Relaxed surfaces of Mg2NiB6 (Pbam)

Miller indices refer to the conventional cell with roughly a = 8.8 Å, b = 11.1 Å, c = 3.2 Å. A slab's termination, or an adsorbate's site, needn't be the most stable one. Unless it was free, the lattice is the bulk crystal's, which may come from another functional.

A (041) slab with C added as an adsorbate (96 B, 1 C, 32 Mg and 16 Ni atoms), relaxed in RPBE with the first 74 atoms held:
145
Lattice="8.8459 0 0 0 17.4401 0 0 0 22.1137" pbc="T T F"
B 6.521 1.956 6.036
B 6.748 10.676 6.036
B 4.943 2.005 6.23
B 8.326 10.725 6.23
Ni 5.621 0.091 6.34
B 7.664 6.663 6.287
Ni 7.648 8.811 6.34
B 5.605 15.383 6.287
Mg 8.299 0.245 6.393
B 0.74 2.515 6.437
Mg 5.817 4.253 6.428
B 4.533 6.461 6.398
Mg 4.97 8.965 6.393
B 3.683 11.235 6.437
Mg 7.452 12.973 6.428
B 8.736 15.181 6.398
B 7.984 2.64 6.522
B 6.11 6.751 6.467
B 0.299 7.189 6.52
B 5.285 11.36 6.522
B 7.159 15.471 6.467
B 4.124 15.909 6.52
Mg 0.466 4.818 6.556
B 1.852 6.829 6.576
Mg 3.957 13.538 6.556
B 2.571 15.549 6.576
Mg 2.906 0.604 6.932
Mg 1.517 9.324 6.932
B 3.806 2.926 7.088
B 2.126 3.068 7.121
B 3.292 7.311 7.055
B 0.617 11.646 7.088
B 2.297 11.788 7.121
B 1.131 16.031 7.055
Ni 3.111 5.136 7.206
Ni 1.312 13.856 7.206
B 6.614 7.822 7.937
B 6.654 16.542 7.937
B 7.65 3.708 8.128
B 8.429 7.91 8.086
B 5.619 12.429 8.128
B 4.84 16.631 8.086
Ni 7.519 5.907 8.35
B 3.637 8.379 8.434
Ni 5.75 14.627 8.35
B 0.786 17.099 8.434
Mg 5.909 1.661 8.506
B 4.478 3.874 8.463
Mg 7.36 10.381 8.506
B 8.791 12.594 8.463
B 1.757 4.088 8.633
B 2.666 12.808 8.633
Mg 0.428 1.993 8.741
Mg 3.995 10.713 8.741
Mg 4.897 6.261 8.789
Mg 8.372 14.981 8.789
B 6.171 4.146 8.865
B 5.33 8.633 8.851
B 7.098 12.866 8.865
B 7.938 17.353 8.851
B 0.102 4.395 9.079
B 4.321 13.115 9.079
Ni 3.096 2.371 9.206
Mg 1.542 6.58 9.164
Ni 1.327 11.091 9.206
Mg 2.881 15.3 9.164
B 3.888 0.163 9.262
B 2.131 0.363 9.347
B 0.535 8.883 9.262
B 2.292 9.083 9.347
B 3.198 4.613 9.392
B 1.225 13.333 9.392
B 6.554 5.226 10.266
B 6.715 13.946 10.266
B 7.624 0.983 10.217
B 5.649 9.695 10.221
B 4.967 14.135 10.336
Ni 7.527 3.231 10.399
B 8.312 5.427 10.35
Mg 7.307 7.734 10.445
Ni 5.754 11.926 10.393
B 4.521 1.195 10.548
B 8.744 9.919 10.532
Mg 5.966 16.438 10.459
B 2.675 10.165 10.746
B 1.766 1.429 10.766
B 3.52 5.681 10.762
Mg 3.949 8.052 10.824
B 0.903 14.399 10.758
Mg 4.851 3.607 10.868
Mg 8.42 12.331 10.873
Mg 0.485 16.765 10.872
B 6.183 1.522 10.975
B 7.091 10.222 10.975
B 0.066 1.726 11.15
Mg 1.496 3.937 11.109
Mg 2.93 12.677 11.11
B 5.213 5.935 11.18
B 4.366 10.435 11.15
B 8.028 14.678 11.208
Ni 1.316 8.4 11.261
Ni 3.121 17.131 11.305
B 3.234 1.9 11.503
B 0.422 6.4 11.524
B 1.197 10.602 11.481
B 4.003 15.091 11.497
B 2.238 6.496 11.671
B 2.223 15.193 11.654
Ni 7.548 0.565 12.361
Ni 5.741 9.181 12.403
B 6.566 2.577 12.478
B 8.248 2.714 12.509
B 6.72 11.246 12.488
B 5.037 11.379 12.518
B 7.651 15.804 12.462
B 5.564 7.008 12.555
Mg 5.91 13.646 12.632
Mg 7.331 5.017 12.682
B 4.773 15.882 12.944
B 7.002 7.506 13.029
Mg 4.921 0.813 13.094
B 3.575 2.964 13.085
B 8.559 7.15 13.071
B 2.743 7.564 13.149
Mg 8.385 9.517 13.062
B 0.866 11.687 13.073
B 1.728 16.25 13.119
Mg 1.417 1.351 13.214
B 5.18 3.114 13.169
Mg 3.889 5.359 13.225
B 4.321 7.856 13.215
Mg 3.02 10.073 13.183
B 8.104 11.822 13.168
Mg 0.567 14.07 13.2
C 6.276 16.221 13.198
Ni 1.22 5.525 13.276
B 1.192 7.668 13.341
Ni 3.25 14.266 13.308
B 0.539 3.611 13.38
B 3.904 12.325 13.373
B 3.295 16.399 13.403
B 0.106 16.568 13.443
B 2.116 3.656 13.581
B 2.329 12.383 13.563
B 7.467 16.627 14.018

A (041) slab with C added as an adsorbate (96 B, 1 C, 32 Mg and 16 Ni atoms), relaxed in RPBE with the first 74 atoms held:
145
Lattice="8.8459 0 0 0 17.4401 0 0 0 22.1137" pbc="T T F"
B 6.521 1.956 6.036
B 6.748 10.676 6.036
B 4.943 2.005 6.23
B 8.326 10.725 6.23
Ni 5.621 0.091 6.34
B 7.664 6.663 6.287
Ni 7.648 8.811 6.34
B 5.605 15.383 6.287
Mg 8.299 0.245 6.393
B 0.74 2.515 6.437
Mg 5.817 4.253 6.428
B 4.533 6.461 6.398
Mg 4.97 8.965 6.393
B 3.683 11.235 6.437
Mg 7.452 12.973 6.428
B 8.736 15.181 6.398
B 7.984 2.64 6.522
B 6.11 6.751 6.467
B 0.299 7.189 6.52
B 5.285 11.36 6.522
B 7.159 15.471 6.467
B 4.124 15.909 6.52
Mg 0.466 4.818 6.556
B 1.852 6.829 6.576
Mg 3.957 13.538 6.556
B 2.571 15.549 6.576
Mg 2.906 0.604 6.932
Mg 1.517 9.324 6.932
B 3.806 2.926 7.088
B 2.126 3.068 7.121
B 3.292 7.311 7.055
B 0.617 11.646 7.088
B 2.297 11.788 7.121
B 1.131 16.031 7.055
Ni 3.111 5.136 7.206
Ni 1.312 13.856 7.206
B 6.614 7.822 7.937
B 6.654 16.542 7.937
B 7.65 3.708 8.128
B 8.429 7.91 8.086
B 5.619 12.429 8.128
B 4.84 16.631 8.086
Ni 7.519 5.907 8.35
B 3.637 8.379 8.434
Ni 5.75 14.627 8.35
B 0.786 17.099 8.434
Mg 5.909 1.661 8.506
B 4.478 3.874 8.463
Mg 7.36 10.381 8.506
B 8.791 12.594 8.463
B 1.757 4.088 8.633
B 2.666 12.808 8.633
Mg 0.428 1.993 8.741
Mg 3.995 10.713 8.741
Mg 4.897 6.261 8.789
Mg 8.372 14.981 8.789
B 6.171 4.146 8.865
B 5.33 8.633 8.851
B 7.098 12.866 8.865
B 7.938 17.353 8.851
B 0.102 4.395 9.079
B 4.321 13.115 9.079
Ni 3.096 2.371 9.206
Mg 1.542 6.58 9.164
Ni 1.327 11.091 9.206
Mg 2.881 15.3 9.164
B 3.888 0.163 9.262
B 2.131 0.363 9.347
B 0.535 8.883 9.262
B 2.292 9.083 9.347
B 3.198 4.613 9.392
B 1.225 13.333 9.392
B 6.554 5.226 10.266
B 6.715 13.946 10.266
B 7.621 0.978 10.221
B 5.644 9.702 10.221
B 8.308 5.419 10.346
B 4.957 14.148 10.349
Ni 7.516 3.21 10.397
Ni 5.745 11.946 10.402
Mg 5.965 16.455 10.444
B 4.526 1.197 10.531
Mg 7.302 7.706 10.507
B 8.749 9.909 10.549
B 1.749 1.446 10.745
B 3.515 5.674 10.744
Mg 3.934 8.044 10.848
B 2.659 10.153 10.757
B 0.903 14.404 10.761
Mg 0.474 16.774 10.823
Mg 4.852 3.603 10.868
Mg 8.418 12.329 10.865
B 6.18 1.503 10.975
B 7.088 10.233 10.983
Mg 1.492 3.952 11.11
Mg 2.928 12.666 11.109
B 0.059 1.718 11.15
B 5.224 5.945 11.202
B 4.356 10.447 11.153
B 8.056 14.658 11.179
Ni 1.305 8.407 11.324
Ni 3.11 17.119 11.261
B 3.226 1.877 11.482
B 0.448 6.365 11.509
B 1.188 10.625 11.491
B 4.002 15.121 11.522
B 2.22 6.468 11.648
B 2.185 15.218 11.67
Ni 7.531 0.465 12.404
B 5.578 7.083 12.434
Ni 5.72 9.275 12.356
B 6.553 2.535 12.484
B 8.234 2.672 12.515
B 6.705 11.297 12.476
B 5.021 11.429 12.514
Mg 7.369 4.972 12.637
B 7.707 15.732 12.553
Mg 5.934 13.74 12.678
B 8.572 7.167 13.003
B 6.269 16.231 13.027
Mg 4.89 0.8 13.061
B 3.559 2.949 13.069
B 2.724 7.538 13.099
Mg 8.39 9.551 13.087
B 0.849 11.698 13.08
B 4.71 15.876 13.066
Mg 1.401 1.35 13.182
B 5.166 3.104 13.163
Mg 3.853 5.314 13.169
Mg 2.976 10.106 13.187
B 8.09 11.843 13.163
Mg 0.536 14.087 13.225
B 1.683 16.285 13.15
B 0.104 16.579 13.215
Ni 1.206 5.535 13.315
B 6.983 7.54 13.262
Ni 3.205 14.259 13.279
B 3.233 16.398 13.345
B 0.523 3.606 13.377
B 1.187 7.674 13.432
B 4.316 7.896 13.406
B 3.885 12.341 13.378
B 2.1 3.652 13.569
B 2.309 12.394 13.577
C 5.692 7.861 13.916

A (041) slab with C added as an adsorbate (96 B, 1 C, 32 Mg and 16 Ni atoms), relaxed in RPBE with the first 74 atoms held:
145
Lattice="8.8459 0 0 0 17.4401 0 0 0 22.1137" pbc="T T F"
B 6.521 1.956 6.036
B 6.748 10.676 6.036
B 4.943 2.005 6.23
B 8.326 10.725 6.23
Ni 5.621 0.091 6.34
B 7.664 6.663 6.287
Ni 7.648 8.811 6.34
B 5.605 15.383 6.287
Mg 8.299 0.245 6.393
B 0.74 2.515 6.437
Mg 5.817 4.253 6.428
B 4.533 6.461 6.398
Mg 4.97 8.965 6.393
B 3.683 11.235 6.437
Mg 7.452 12.973 6.428
B 8.736 15.181 6.398
B 7.984 2.64 6.522
B 6.11 6.751 6.467
B 0.299 7.189 6.52
B 5.285 11.36 6.522
B 7.159 15.471 6.467
B 4.124 15.909 6.52
Mg 0.466 4.818 6.556
B 1.852 6.829 6.576
Mg 3.957 13.538 6.556
B 2.571 15.549 6.576
Mg 2.906 0.604 6.932
Mg 1.517 9.324 6.932
B 3.806 2.926 7.088
B 2.126 3.068 7.121
B 3.292 7.311 7.055
B 0.617 11.646 7.088
B 2.297 11.788 7.121
B 1.131 16.031 7.055
Ni 3.111 5.136 7.206
Ni 1.312 13.856 7.206
B 6.614 7.822 7.937
B 6.654 16.542 7.937
B 7.65 3.708 8.128
B 8.429 7.91 8.086
B 5.619 12.429 8.128
B 4.84 16.631 8.086
Ni 7.519 5.907 8.35
B 3.637 8.379 8.434
Ni 5.75 14.627 8.35
B 0.786 17.099 8.434
Mg 5.909 1.661 8.506
B 4.478 3.874 8.463
Mg 7.36 10.381 8.506
B 8.791 12.594 8.463
B 1.757 4.088 8.633
B 2.666 12.808 8.633
Mg 0.428 1.993 8.741
Mg 3.995 10.713 8.741
Mg 4.897 6.261 8.789
Mg 8.372 14.981 8.789
B 6.171 4.146 8.865
B 5.33 8.633 8.851
B 7.098 12.866 8.865
B 7.938 17.353 8.851
B 0.102 4.395 9.079
B 4.321 13.115 9.079
Ni 3.096 2.371 9.206
Mg 1.542 6.58 9.164
Ni 1.327 11.091 9.206
Mg 2.881 15.3 9.164
B 3.888 0.163 9.262
B 2.131 0.363 9.347
B 0.535 8.883 9.262
B 2.292 9.083 9.347
B 3.198 4.613 9.392
B 1.225 13.333 9.392
B 6.554 5.226 10.266
B 6.715 13.946 10.266
B 7.63 0.984 10.216
B 5.646 9.699 10.222
B 4.956 14.136 10.346
Ni 7.525 3.23 10.402
B 8.312 5.426 10.351
Mg 7.304 7.733 10.447
Ni 5.751 11.935 10.401
B 8.741 9.915 10.533
Mg 5.965 16.428 10.523
B 4.527 1.185 10.554
B 2.674 10.166 10.745
B 0.894 14.394 10.745
B 1.769 1.433 10.759
B 3.52 5.681 10.761
Mg 3.948 8.054 10.824
Mg 0.483 16.769 10.83
Mg 4.853 3.605 10.867
Mg 8.413 12.321 10.867
B 6.19 1.511 10.984
B 7.087 10.224 10.976
B 0.074 1.73 11.149
Mg 1.493 3.938 11.107
Mg 2.927 12.673 11.109
B 5.211 5.937 11.179
B 4.363 10.442 11.15
B 8.039 14.673 11.197
Ni 1.316 8.396 11.258
Ni 3.124 17.125 11.313
B 3.242 1.898 11.499
B 0.421 6.398 11.526
B 1.194 10.594 11.484
B 3.961 15.082 11.503
B 2.187 15.189 11.64
B 2.238 6.496 11.672
Ni 7.568 0.556 12.36
Ni 5.735 9.188 12.404
B 6.578 2.58 12.477
B 8.262 2.702 12.514
B 6.712 11.257 12.487
B 5.032 11.408 12.514
B 7.727 15.794 12.472
B 5.561 7.013 12.553
Mg 7.335 5.01 12.685
Mg 5.892 13.724 12.656
B 7 7.502 13.031
B 4.67 15.905 12.982
Mg 4.921 0.818 13.136
B 3.589 2.966 13.084
B 8.556 7.144 13.073
B 2.741 7.564 13.146
Mg 8.378 9.509 13.058
B 0.864 11.655 13.071
B 1.632 16.22 13.077
Mg 1.45 1.364 13.181
B 5.193 3.12 13.165
Mg 3.893 5.361 13.224
B 4.318 7.86 13.213
Mg 3.024 10.075 13.182
B 8.102 11.811 13.166
Mg 0.548 13.998 13.179
Ni 1.222 5.521 13.277
B 1.189 7.664 13.334
Ni 3.182 14.269 13.31
B 6.285 16.245 13.293
B 0.55 3.604 13.385
B 3.892 12.341 13.374
B 3.183 16.419 13.418
C 0.122 16.501 13.354
B 2.127 3.659 13.581
B 2.317 12.373 13.572
B 7.654 16.641 14.03

A (041) slab (96 B, 32 Mg and 16 Ni atoms), relaxed in RPBE with the first 74 atoms held:
144
Lattice="8.8459 0 0 0 17.4401 0 0 0 22.1137" pbc="T T F"
B 6.521 1.956 6.036
B 6.748 10.676 6.036
B 4.943 2.005 6.23
B 8.326 10.725 6.23
Ni 5.621 0.091 6.34
B 7.664 6.663 6.287
Ni 7.648 8.811 6.34
B 5.605 15.383 6.287
Mg 8.299 0.245 6.393
B 0.74 2.515 6.437
Mg 5.817 4.253 6.428
B 4.533 6.461 6.398
Mg 4.97 8.965 6.393
B 3.683 11.235 6.437
Mg 7.452 12.973 6.428
B 8.736 15.181 6.398
B 7.984 2.64 6.522
B 6.11 6.751 6.467
B 0.299 7.189 6.52
B 5.285 11.36 6.522
B 7.159 15.471 6.467
B 4.124 15.909 6.52
Mg 0.466 4.818 6.556
B 1.852 6.829 6.576
Mg 3.957 13.538 6.556
B 2.571 15.549 6.576
Mg 2.906 0.604 6.932
Mg 1.517 9.324 6.932
B 3.806 2.926 7.088
B 2.126 3.068 7.121
B 3.292 7.311 7.055
B 0.617 11.646 7.088
B 2.297 11.788 7.121
B 1.131 16.031 7.055
Ni 3.111 5.136 7.206
Ni 1.312 13.856 7.206
B 6.614 7.822 7.937
B 6.654 16.542 7.937
B 7.65 3.708 8.128
B 8.429 7.91 8.086
B 5.619 12.429 8.128
B 4.84 16.631 8.086
Ni 7.519 5.907 8.35
B 3.637 8.379 8.434
Ni 5.75 14.627 8.35
B 0.786 17.099 8.434
Mg 5.909 1.661 8.506
B 4.478 3.874 8.463
Mg 7.36 10.381 8.506
B 8.791 12.594 8.463
B 1.757 4.088 8.633
B 2.666 12.808 8.633
Mg 0.428 1.993 8.741
Mg 3.995 10.713 8.741
Mg 4.897 6.261 8.789
Mg 8.372 14.981 8.789
B 6.171 4.146 8.865
B 5.33 8.633 8.851
B 7.098 12.866 8.865
B 7.938 17.353 8.851
B 0.102 4.395 9.079
B 4.321 13.115 9.079
Ni 3.096 2.371 9.206
Mg 1.542 6.58 9.164
Ni 1.327 11.091 9.206
Mg 2.881 15.3 9.164
B 3.888 0.163 9.262
B 2.131 0.363 9.347
B 0.535 8.883 9.262
B 2.292 9.083 9.347
B 3.198 4.613 9.392
B 1.225 13.333 9.392
B 6.554 5.226 10.266
B 6.715 13.946 10.266
B 7.621 0.976 10.222
B 5.648 9.697 10.222
Ni 7.52 3.217 10.407
B 8.312 5.425 10.351
Mg 7.305 7.73 10.448
Ni 5.749 11.937 10.407
B 4.956 14.145 10.35
Mg 5.964 16.449 10.446
B 4.525 1.194 10.536
B 8.744 9.914 10.535
B 1.748 1.44 10.749
B 2.675 10.162 10.749
B 3.516 5.676 10.762
Mg 3.948 8.048 10.824
B 0.906 14.397 10.762
Mg 0.475 16.768 10.824
Mg 4.851 3.597 10.872
Mg 8.418 12.316 10.872
B 6.18 1.501 10.98
B 7.088 10.221 10.981
Mg 1.487 3.928 11.107
Mg 2.936 12.648 11.108
B 0.055 1.714 11.152
B 5.209 5.93 11.181
B 4.368 10.434 11.152
B 8.058 14.649 11.181
Ni 1.325 8.4 11.263
Ni 3.103 17.116 11.27
B 3.227 1.879 11.486
B 0.418 6.399 11.527
B 1.196 10.6 11.485
B 4.003 15.116 11.525
B 2.231 6.489 11.676
B 2.189 15.207 11.675
Ni 7.532 0.455 12.406
Ni 5.734 9.176 12.407
B 6.548 2.525 12.492
B 8.228 2.663 12.527
B 6.72 11.245 12.493
B 5.042 11.387 12.526
B 5.553 7 12.559
B 7.711 15.718 12.559
Mg 7.328 4.988 12.68
Mg 5.937 13.714 12.677
B 6.994 7.484 13.036
B 6.271 16.21 13.032
Mg 4.888 0.779 13.061
B 3.561 2.95 13.093
B 8.547 7.122 13.09
B 2.735 7.562 13.142
Mg 8.38 9.492 13.057
B 0.863 11.669 13.091
B 4.715 15.854 13.082
Mg 1.394 1.336 13.187
B 5.163 3.078 13.176
Mg 3.875 5.346 13.221
B 4.312 7.853 13.215
Mg 3.029 10.061 13.185
B 8.108 11.795 13.174
Mg 0.546 14.064 13.221
B 1.684 16.279 13.152
B 0.106 16.571 13.216
Ni 1.198 5.497 13.272
B 1.183 7.644 13.327
Ni 3.22 14.224 13.273
B 3.235 16.37 13.346
B 0.519 3.584 13.385
B 3.903 12.309 13.383
B 2.097 3.633 13.578
B 2.326 12.356 13.577
